Relaxed structures from a DFT study of B on C's site at the Si core of the Frank partial of vacancy type in SiC (P63mc)

They can include metastable forms and reference structures, such as a clean host or a free molecule. Learned potentials proposed many of the starting structures, and made any amorphous part.

The defect in the dipole's cell (BC359Si360, charge -1), relaxed in r2SCAN:
720
Lattice="15.9459 -19.0004 0.0069 16.0182 19.0004 0.1043 0 0 12.3107" pbc="T T T"
Si 19.474 -8.434 0.048
C 14.195 -6.487 0.05
C 19.478 -6.548 0.07
Si 15.983 -5.929 0.069
Si 21.238 -5.861 0.078
C 16.03 -4.059 0.105
C 21.231 -3.998 0.079
C 10.709 -3.707 0.068
Si 17.798 -3.438 0.111
Si 12.55 -3.336 0.104
Si 21.366 -0.909 0.147
C 8.989 2.861 0.119
Si 21.248 3.991 0.147
C 10.689 5.601 0.117
Si 7.117 5.744 0.066
C 16.01 5.93 0.124
C 21.275 5.854 0.106
Si 12.458 6.373 0.12
Si 17.77 6.573 0.116
C 7.126 7.648 0.064
C 12.47 8.249 0.097
C 17.767 8.465 0.091
Si 10.66 8.678 0.088
Si 15.99 9.08 0.091
C 10.666 10.554 0.067
C 17.875 -1.564 0.151
C 12.692 -1.511 0.188
Si 10.982 -0.871 0.236
Si 16.137 -0.936 0.162
C 16.125 0.93 0.193
Si 14.391 1.549 0.208
Si 19.539 1.553 0.223
C 14.294 3.409 0.163
C 19.49 3.426 0.157
Si 10.734 3.743 0.154
Si 16.032 4.057 0.154
C 11.044 0.916 0.295
C 21.271 0.924 0.304
Si 9.224 1.022 0.398
Si 6.354 0.231 1.223
C 4.492 -0.357 1.344
C 25.25 0.464 1.344
C 7.999 -3.316 1.406
C 2.629 -2.901 1.443
Si 4.456 -2.305 1.417
Si 0.786 0.324 1.423
C 16.782 -16.752 1.468
C 18.616 -14.201 1.519
C 13.232 -14.036 1.5
Si 15.03 -13.487 1.512
Si 20.405 -13.519 1.547
C 15.041 -11.569 1.542
C 9.73 -11.096 1.518
Si 13.285 -10.821 1.536
C 7.944 -8.385 1.501
Si 11.514 -8.146 1.538
C 6.165 -5.673 1.476
Si 7.97 -5.223 1.462
Si 24.235 -1.137 1.539
C 30.894 -0.304 1.536
Si 27.176 0.526 1.478
C 6.348 2.283 1.479
Si 2.662 2.878 1.468
C 20.4 -11.592 1.574
Si 18.608 -10.996 1.561
C 18.598 -9.098 1.581
C 13.265 -8.929 1.555
C 23.923 -8.756 1.601
Si 16.831 -8.456 1.577
Si 22.114 -8.313 1.596
C 16.844 -6.567 1.604
C 22.104 -6.46 1.611
C 11.519 -6.264 1.556
Si 18.613 -5.935 1.614
Si 13.34 -5.831 1.592
Si 23.861 -5.724 1.601
C 18.647 -4.062 1.643
C 13.398 -3.982 1.639
B 23.872 -3.867 1.597
Si 20.409 -3.405 1.642
Si 9.818 -3.011 1.61
Si 25.562 -2.969 1.594
C 29.117 -2.929 1.566
C 27.364 2.523 1.562
Si 29.184 3.026 1.574
Si 8.038 3.305 1.632
Si 23.877 3.798 1.578
C 8.028 5.213 1.618
C 23.932 5.648 1.589
Si 25.753 6.004 1.601
Si 9.777 6.094 1.647
Si 20.414 6.51 1.643
C 9.797 7.975 1.629
Si 7.981 8.372 1.606
C 15.123 8.423 1.635
C 20.417 8.393 1.621
Si 23.994 8.725 1.608
Si 13.327 8.942 1.631
Si 18.654 9.079 1.625
C 13.317 10.842 1.608
C 18.641 10.978 1.606
Si 11.505 11.301 1.602
Si 22.202 11.417 1.602
Si 16.856 11.635 1.604
C 11.491 13.218 1.589
C 16.841 13.557 1.582
Si 13.21 14.092 1.581
Si 18.637 14.175 1.575
Si 14.972 16.755 1.554
Si 15.184 -3.418 1.65
C 15.279 -1.554 1.698
C 20.498 -1.54 1.683
Si 13.553 -0.916 1.724
Si 18.74 -0.938 1.694
Si 16.96 1.561 1.732
C 11.68 3.318 1.706
C 16.894 3.439 1.696
C 22.09 3.364 1.69
Si 13.411 3.988 1.697
Si 18.64 4.058 1.691
C 13.372 5.838 1.663
C 18.639 5.934 1.658
Si 15.125 6.537 1.659
C 9.951 -1.181 1.804
C 13.569 0.926 1.757
C 18.694 0.929 1.751
Si 11.829 1.505 1.808
Si 22.165 1.516 1.881
C 8.765 -0.07 2.046
C 7.282 -0.559 2.61
Si 24.471 1.264 2.83
Si 7.18 -2.509 2.899
Si 3.564 0.306 2.916
C 14.041 -16.689 3.004
Si 15.871 -16.097 3.012
C 15.913 -14.172 3.046
Si 12.38 -13.297 3.043
Si 8.847 -7.848 3.04
C 8.832 -5.948 3.018
Si 5.312 -4.946 3.007
C 5.346 -3.002 2.966
C 1.718 -0.324 2.953
C 28.064 -0.266 3.041
C 3.585 2.237 2.998
Si 5.403 2.907 3.026
Si 17.712 -13.556 3.062
C 17.716 -11.637 3.093
C 12.383 -11.382 3.07
Si 15.942 -10.968 3.087
Si 21.264 -10.888 3.123
Si 10.636 -10.568 3.06
C 15.935 -9.073 3.108
C 21.25 -9.005 3.132
C 10.6 -8.676 3.07
Si 14.179 -8.365 3.101
Si 19.474 -8.433 3.127
Si 24.8 -8.047 3.145
C 14.195 -6.487 3.128
Si 15.983 -5.929 3.146
Si 21.239 -5.861 3.149
Si 10.661 -5.571 3.095
Si 26.509 -5.257 3.133
C 10.709 -3.707 3.145
Si 28.171 -2.332 3.111
C 23.156 -1.38 3.127
Si 29.957 0.356 3.072
C 24.695 3.091 3.096
Si 26.539 3.323 3.111
C 5.382 4.868 3.079
C 26.6 5.249 3.135
Si 7.117 5.744 3.144
Si 23.074 6.33 3.139
C 7.126 7.648 3.143
C 23.076 8.206 3.145
C 10.667 10.554 3.142
C 21.304 10.849 3.143
C 15.973 10.982 3.147
Si 14.171 11.554 3.142
Si 19.537 11.588 3.141
C 14.147 13.495 3.122
C 19.528 13.508 3.119
Si 15.926 14.189 3.117
C 15.907 16.118 3.096
Si 17.727 16.751 3.083
C 19.478 -6.548 3.152
C 24.806 -6.195 3.153
C 16.03 -4.059 3.183
C 21.231 -3.997 3.189
Si 17.798 -3.438 3.188
Si 12.55 -3.336 3.182
Si 22.985 -3.308 3.156
C 26.538 -3.324 3.151
C 17.875 -1.564 3.228
Si 16.137 -0.936 3.239
Si 21.365 -0.908 3.232
C 8.989 2.861 3.197
C 14.294 3.409 3.241
C 19.489 3.426 3.234
Si 10.734 3.743 3.232
Si 21.248 3.991 3.224
Si 16.032 4.057 3.231
C 10.689 5.601 3.195
C 16.01 5.93 3.202
C 21.275 5.854 3.184
Si 12.458 6.373 3.197
Si 17.769 6.573 3.194
C 12.47 8.249 3.175
C 17.767 8.465 3.169
Si 10.66 8.679 3.164
Si 21.321 8.958 3.156
Si 15.99 9.08 3.169
C 12.692 -1.511 3.265
Si 10.982 -0.871 3.314
C 16.126 0.93 3.272
Si 14.391 1.549 3.286
Si 19.537 1.554 3.299
C 11.044 0.916 3.373
C 21.267 0.925 3.38
Si 9.224 1.022 3.476
Si 6.354 0.232 4.301
C 4.492 -0.357 4.421
C 25.267 0.464 4.427
C 16.782 -16.752 4.546
Si 7.97 -5.223 4.539
C 7.999 -3.316 4.483
C 2.629 -2.901 4.521
Si 4.457 -2.305 4.494
Si 0.787 0.324 4.501
Si 2.662 2.878 4.546
C 18.616 -14.201 4.597
C 13.232 -14.035 4.577
Si 15.03 -13.487 4.59
Si 20.405 -13.519 4.625
C 15.041 -11.569 4.62
C 9.73 -11.096 4.595
Si 18.607 -10.996 4.639
Si 13.285 -10.821 4.613
C 13.265 -8.929 4.632
C 7.944 -8.385 4.578
Si 11.514 -8.146 4.616
C 11.519 -6.264 4.634
C 6.165 -5.673 4.553
Si 24.228 -1.099 4.618
C 30.895 -0.304 4.614
Si 27.187 0.531 4.557
C 6.348 2.284 4.556
C 27.366 2.524 4.64
Si 14.977 16.755 4.635
C 20.4 -11.592 4.653
C 18.597 -9.098 4.659
C 23.922 -8.757 4.681
Si 16.83 -8.456 4.655
Si 22.119 -8.305 4.673
C 16.842 -6.568 4.683
C 22.118 -6.438 4.688
Si 18.61 -5.935 4.692
Si 13.34 -5.831 4.669
Si 23.869 -5.706 4.674
C 18.637 -4.063 4.727
C 13.397 -3.982 4.716
C 23.847 -3.887 4.701
Si 15.183 -3.418 4.727
Si 20.39 -3.404 4.723
Si 9.817 -3.011 4.687
Si 25.501 -2.975 4.667
C 29.128 -2.931 4.651
Si 29.186 3.027 4.652
Si 8.038 3.306 4.71
Si 23.877 3.799 4.654
C 8.028 5.214 4.696
C 23.932 5.648 4.666
C 13.372 5.839 4.742
C 18.64 5.934 4.736
Si 25.753 6.004 4.678
Si 9.777 6.095 4.725
Si 15.125 6.537 4.736
Si 20.414 6.51 4.721
C 9.797 7.976 4.706
Si 7.98 8.37 4.684
C 15.123 8.422 4.713
C 20.417 8.393 4.699
Si 23.993 8.725 4.686
Si 13.328 8.942 4.709
Si 18.654 9.079 4.703
C 13.319 10.84 4.685
C 18.641 10.977 4.684
Si 11.507 11.3 4.677
Si 22.202 11.417 4.679
Si 16.856 11.634 4.681
C 11.497 13.213 4.666
C 16.842 13.556 4.66
Si 13.215 14.089 4.659
Si 18.637 14.175 4.653
C 15.278 -1.553 4.776
C 20.49 -1.54 4.763
Si 13.552 -0.916 4.802
Si 18.734 -0.936 4.772
C 13.569 0.926 4.835
C 18.694 0.93 4.83
Si 16.959 1.562 4.81
C 11.68 3.319 4.784
C 16.895 3.44 4.774
C 22.091 3.362 4.768
Si 13.41 3.988 4.775
Si 18.641 4.057 4.769
C 9.95 -1.18 4.882
Si 11.829 1.505 4.886
Si 22.168 1.513 4.954
C 8.765 -0.069 5.123
C 7.282 -0.559 5.688
Si 24.482 1.273 5.908
C 5.347 -3.002 6.044
Si 7.18 -2.509 5.977
C 1.719 -0.324 6.03
Si 3.565 0.306 5.994
C 14.04 -16.69 6.081
Si 15.871 -16.098 6.09
C 15.912 -14.172 6.124
Si 17.711 -13.556 6.139
Si 12.381 -13.296 6.121
C 12.383 -11.382 6.148
Si 10.636 -10.568 6.137
C 10.6 -8.676 6.148
Si 8.847 -7.848 6.117
C 8.832 -5.948 6.096
Si 5.312 -4.946 6.084
C 28.063 -0.268 6.119
Si 29.959 0.355 6.15
C 3.585 2.237 6.076
Si 5.403 2.907 6.104
C 17.716 -11.637 6.171
Si 15.942 -10.968 6.164
Si 21.264 -10.885 6.199
C 15.934 -9.074 6.186
C 21.251 -8.998 6.207
Si 14.178 -8.365 6.179
Si 19.474 -8.433 6.204
Si 24.796 -8.041 6.218
C 14.194 -6.488 6.206
C 19.48 -6.546 6.228
C 24.8 -6.173 6.218
Si 15.982 -5.929 6.224
Si 21.238 -5.863 6.228
Si 10.661 -5.571 6.173
Si 26.52 -5.268 6.21
C 10.709 -3.707 6.223
Si 22.995 -3.316 6.219
C 26.498 -3.336 6.207
Si 28.161 -2.337 6.178
C 23.156 -1.417 6.192
C 24.697 3.095 6.173
Si 26.542 3.325 6.188
C 5.382 4.868 6.157
C 26.6 5.25 6.213
Si 7.117 5.744 6.222
Si 23.074 6.33 6.216
C 7.125 7.649 6.221
C 23.076 8.206 6.223
C 17.768 8.465 6.247
Si 10.658 8.681 6.242
Si 21.321 8.958 6.233
Si 15.99 9.079 6.246
C 10.662 10.56 6.22
C 21.304 10.849 6.221
C 15.974 10.982 6.225
Si 14.172 11.553 6.22
Si 19.537 11.588 6.219
C 14.149 13.493 6.2
C 19.529 13.508 6.196
Si 15.928 14.188 6.196
C 15.91 16.118 6.175
Si 17.729 16.751 6.162
C 16.026 -4.059 6.262
C 21.251 -3.997 6.252
Si 17.791 -3.437 6.268
Si 12.549 -3.336 6.259
C 17.872 -1.563 6.306
C 12.692 -1.511 6.342
Si 16.134 -0.935 6.317
Si 21.361 -0.913 6.306
C 16.125 0.931 6.35
C 8.989 2.861 6.275
C 14.294 3.409 6.319
C 19.492 3.424 6.312
Si 10.734 3.744 6.31
Si 21.249 3.99 6.302
Si 16.032 4.057 6.309
C 10.688 5.601 6.272
C 16.01 5.93 6.279
C 21.275 5.853 6.262
Si 12.457 6.374 6.275
Si 17.77 6.572 6.271
C 12.468 8.251 6.252
Si 10.981 -0.871 6.392
Si 14.39 1.55 6.364
Si 19.541 1.551 6.377
C 11.043 0.917 6.45
C 21.277 0.919 6.458
Si 9.223 1.023 6.553
Si 6.355 0.232 7.378
C 4.493 -0.357 7.499
C 25.26 0.462 7.502
C 16.782 -16.753 7.623
C 6.165 -5.673 7.631
Si 7.97 -5.223 7.617
C 7.999 -3.316 7.561
C 2.631 -2.901 7.598
Si 4.457 -2.305 7.572
Si 0.787 0.324 7.579
Si 27.185 0.53 7.634
C 6.348 2.283 7.634
Si 2.662 2.877 7.623
C 18.616 -14.201 7.674
C 13.232 -14.036 7.655
Si 15.03 -13.487 7.667
Si 20.405 -13.519 7.703
C 15.041 -11.569 7.697
C 20.4 -11.59 7.729
C 9.73 -11.096 7.673
Si 18.607 -10.996 7.717
Si 13.285 -10.821 7.691
C 18.597 -9.097 7.736
C 13.265 -8.929 7.71
Si 16.83 -8.456 7.732
C 7.945 -8.384 7.656
Si 11.514 -8.146 7.694
C 11.518 -6.264 7.712
Si 13.339 -5.831 7.747
Si 25.5 -2.978 7.747
C 29.115 -2.934 7.721
Si 24.229 -1.105 7.695
C 30.894 -0.306 7.692
C 27.365 2.523 7.717
Si 29.185 3.027 7.729
Si 23.877 3.8 7.732
C 23.932 5.649 7.744
C 11.497 13.213 7.744
C 16.843 13.556 7.738
Si 13.216 14.087 7.736
Si 18.638 14.174 7.731
Si 14.973 16.754 7.709
C 23.923 -8.751 7.756
Si 22.118 -8.305 7.751
C 16.843 -6.567 7.759
C 22.117 -6.438 7.766
Si 18.611 -5.935 7.769
Si 23.868 -5.709 7.756
C 18.643 -4.063 7.798
C 13.395 -3.983 7.794
C 23.845 -3.89 7.753
Si 15.18 -3.417 7.805
Si 20.397 -3.404 7.797
Si 9.817 -3.011 7.765
C 20.49 -1.541 7.839
Si 18.733 -0.937 7.849
Si 8.038 3.306 7.787
C 22.092 3.362 7.846
Si 18.642 4.056 7.846
C 8.029 5.214 7.774
C 13.371 5.84 7.819
C 18.64 5.933 7.814
Si 25.753 6.005 7.756
Si 9.776 6.096 7.802
Si 15.125 6.537 7.814
Si 20.414 6.51 7.798
C 9.796 7.978 7.784
Si 7.98 8.373 7.761
C 15.122 8.422 7.79
C 20.417 8.393 7.777
Si 23.993 8.725 7.763
Si 13.327 8.942 7.787
Si 18.654 9.078 7.781
C 13.318 10.84 7.763
C 18.641 10.977 7.761
Si 11.508 11.299 7.757
Si 22.202 11.417 7.757
Si 16.857 11.634 7.759
C 15.277 -1.553 7.854
Si 13.551 -0.916 7.88
C 13.568 0.926 7.913
C 18.697 0.929 7.907
Si 16.961 1.562 7.888
C 11.68 3.319 7.861
C 16.895 3.439 7.851
Si 13.41 3.989 7.852
C 9.95 -1.18 7.96
Si 11.829 1.505 7.964
Si 22.169 1.515 8.037
C 8.765 -0.069 8.201
C 7.282 -0.559 8.766
Si 24.481 1.275 8.989
C 5.347 -3.002 9.122
Si 7.18 -2.509 9.055
C 1.719 -0.324 9.108
Si 3.565 0.306 9.072
C 14.04 -16.69 9.159
Si 15.871 -16.098 9.168
C 15.912 -14.172 9.202
Si 17.711 -13.556 9.217
Si 12.381 -13.296 9.199
C 17.716 -11.637 9.248
C 12.383 -11.382 9.225
Si 15.942 -10.968 9.242
Si 10.636 -10.568 9.215
C 10.6 -8.676 9.226
Si 8.847 -7.848 9.195
C 8.832 -5.948 9.174
Si 5.312 -4.946 9.162
C 28.061 -0.268 9.195
Si 29.958 0.355 9.228
C 3.585 2.237 9.154
Si 5.403 2.907 9.181
C 24.697 3.096 9.25
C 5.382 4.868 9.234
C 15.91 16.118 9.249
Si 17.729 16.751 9.238
Si 21.264 -10.885 9.277
C 15.934 -9.074 9.264
C 21.251 -8.999 9.284
Si 14.178 -8.365 9.256
Si 19.474 -8.433 9.282
Si 24.796 -8.041 9.297
C 14.194 -6.488 9.283
C 19.48 -6.547 9.305
C 24.8 -6.173 9.292
Si 15.982 -5.929 9.301
Si 21.238 -5.863 9.309
Si 10.661 -5.571 9.25
Si 26.52 -5.268 9.292
C 16.026 -4.059 9.337
C 21.251 -3.998 9.326
C 10.709 -3.707 9.301
Si 17.791 -3.437 9.342
Si 12.549 -3.336 9.337
Si 22.995 -3.317 9.285
C 26.499 -3.337 9.282
Si 28.161 -2.337 9.255
C 23.156 -1.417 9.262
Si 26.542 3.326 9.267
C 26.6 5.25 9.291
C 10.688 5.601 9.349
Si 7.116 5.744 9.299
C 21.275 5.854 9.339
Si 23.074 6.331 9.294
Si 17.77 6.572 9.349
C 7.125 7.648 9.297
C 23.076 8.207 9.301
C 12.468 8.251 9.33
C 17.768 8.465 9.324
Si 10.658 8.681 9.321
Si 21.321 8.958 9.311
Si 15.99 9.079 9.324
C 10.662 10.56 9.299
C 21.304 10.849 9.299
C 15.974 10.982 9.302
Si 14.172 11.553 9.298
Si 19.537 11.588 9.296
C 14.149 13.493 9.278
C 19.529 13.508 9.274
Si 15.928 14.188 9.273
C 17.872 -1.563 9.383
C 12.692 -1.511 9.421
Si 16.134 -0.935 9.394
Si 21.362 -0.913 9.384
C 16.125 0.931 9.427
Si 14.391 1.55 9.441
C 8.989 2.861 9.353
C 14.294 3.409 9.396
C 19.492 3.424 9.39
Si 10.734 3.744 9.387
Si 21.249 3.991 9.38
Si 16.032 4.057 9.387
C 16.01 5.93 9.357
Si 12.457 6.374 9.353
Si 10.981 -0.871 9.47
C 11.043 0.917 9.528
C 21.278 0.919 9.537
Si 19.542 1.551 9.456
Si 9.223 1.023 9.631
Si 6.354 0.232 10.456
C 7.999 -3.316 10.639
Si 4.457 -2.305 10.65
C 4.492 -0.357 10.577
C 25.259 0.466 10.577
C 16.782 -16.752 10.701
C 13.232 -14.035 10.733
Si 15.03 -13.487 10.745
C 7.944 -8.384 10.734
C 6.165 -5.673 10.709
Si 7.97 -5.223 10.695
C 2.629 -2.901 10.676
Si 0.787 0.324 10.657
Si 27.183 0.531 10.712
C 6.348 2.284 10.712
Si 2.662 2.877 10.701
C 18.616 -14.201 10.752
Si 20.405 -13.519 10.78
C 15.041 -11.569 10.775
C 20.4 -11.592 10.806
C 9.73 -11.096 10.751
Si 18.607 -10.996 10.794
Si 13.285 -10.821 10.769
C 18.597 -9.098 10.813
C 13.265 -8.929 10.787
C 23.922 -8.758 10.831
Si 16.83 -8.456 10.81
Si 22.119 -8.305 10.83
Si 11.514 -8.146 10.771
C 16.842 -6.568 10.836
C 22.118 -6.439 10.843
C 11.519 -6.264 10.789
Si 18.61 -5.935 10.847
Si 13.34 -5.831 10.825
Si 23.869 -5.706 10.837
C 23.847 -3.887 10.804
Si 9.817 -3.011 10.843
Si 25.501 -2.976 10.827
C 29.127 -2.931 10.792
Si 24.228 -1.102 10.771
C 30.894 -0.305 10.769
C 27.365 2.524 10.795
Si 29.185 3.027 10.808
Si 23.877 3.8 10.811
C 23.932 5.65 10.821
Si 25.753 6.005 10.834
Si 7.98 8.37 10.838
Si 23.994 8.725 10.841
C 13.318 10.84 10.841
C 18.641 10.977 10.839
Si 11.507 11.3 10.837
Si 22.202 11.417 10.835
Si 16.856 11.634 10.837
C 11.496 13.213 10.823
C 16.842 13.556 10.816
Si 13.215 14.089 10.813
Si 18.637 14.175 10.809
Si 14.976 16.755 10.783
C 18.636 -4.063 10.87
C 13.397 -3.982 10.872
Si 15.183 -3.418 10.883
Si 20.389 -3.404 10.872
C 15.278 -1.553 10.931
C 20.489 -1.541 10.914
Si 18.734 -0.937 10.927
Si 8.038 3.306 10.865
C 11.68 3.319 10.938
C 16.895 3.44 10.929
C 22.091 3.364 10.923
Si 13.41 3.988 10.93
Si 18.641 4.057 10.924
C 8.028 5.214 10.851
C 13.372 5.839 10.896
C 18.64 5.934 10.891
Si 9.777 6.095 10.88
Si 15.125 6.537 10.892
Si 20.414 6.51 10.876
C 9.797 7.976 10.862
C 15.123 8.422 10.867
C 20.417 8.393 10.854
Si 13.327 8.942 10.865
Si 18.654 9.079 10.858
C 9.95 -1.181 11.038
Si 13.552 -0.916 10.958
C 13.569 0.926 10.99
C 18.695 0.93 10.984
Si 11.829 1.505 11.041
Si 16.96 1.562 10.965
Si 22.17 1.516 11.117
C 8.765 -0.07 11.279
C 7.282 -0.559 11.843
Si 7.18 -2.509 12.133
Si 3.564 0.305 12.149
Si 24.474 1.271 12.07
C 14.04 -16.689 12.237
Si 15.871 -16.097 12.246
Si 5.312 -4.946 12.24
C 5.346 -3.002 12.2
C 1.718 -0.324 12.186
C 3.585 2.237 12.231
C 15.912 -14.172 12.279
Si 17.712 -13.556 12.295
Si 12.38 -13.296 12.277
C 17.716 -11.637 12.326
C 12.383 -11.382 12.303
Si 15.942 -10.968 12.32
Si 10.636 -10.568 12.293
C 15.935 -9.074 12.342
C 10.6 -8.676 12.304
Si 14.179 -8.365 12.334
Si 8.847 -7.848 12.273
C 8.832 -5.948 12.251
Si 10.661 -5.571 12.328
Si 22.986 -3.307 12.349
C 26.536 -3.324 12.34
Si 28.17 -2.333 12.322
C 23.157 -1.384 12.324
C 28.062 -0.267 12.271
Si 29.957 0.356 12.305
Si 5.403 2.907 12.259
C 24.697 3.096 12.326
Si 26.541 3.325 12.345
C 5.382 4.868 12.312
C 15.907 16.118 12.328
Si 17.727 16.751 12.316
Si 21.264 -10.888 12.353
C 21.25 -9.005 12.36
Si 24.8 -8.048 12.369
C 24.806 -6.196 12.356
Si 26.508 -5.257 12.369
C 26.6 5.25 12.368
Si 23.074 6.33 12.372
C 23.076 8.206 12.379
Si 21.321 8.958 12.389
C 21.304 10.849 12.376
C 15.973 10.982 12.38
Si 14.171 11.554 12.376
Si 19.537 11.588 12.374
C 14.147 13.495 12.356
C 19.528 13.508 12.352
Si 15.926 14.189 12.351
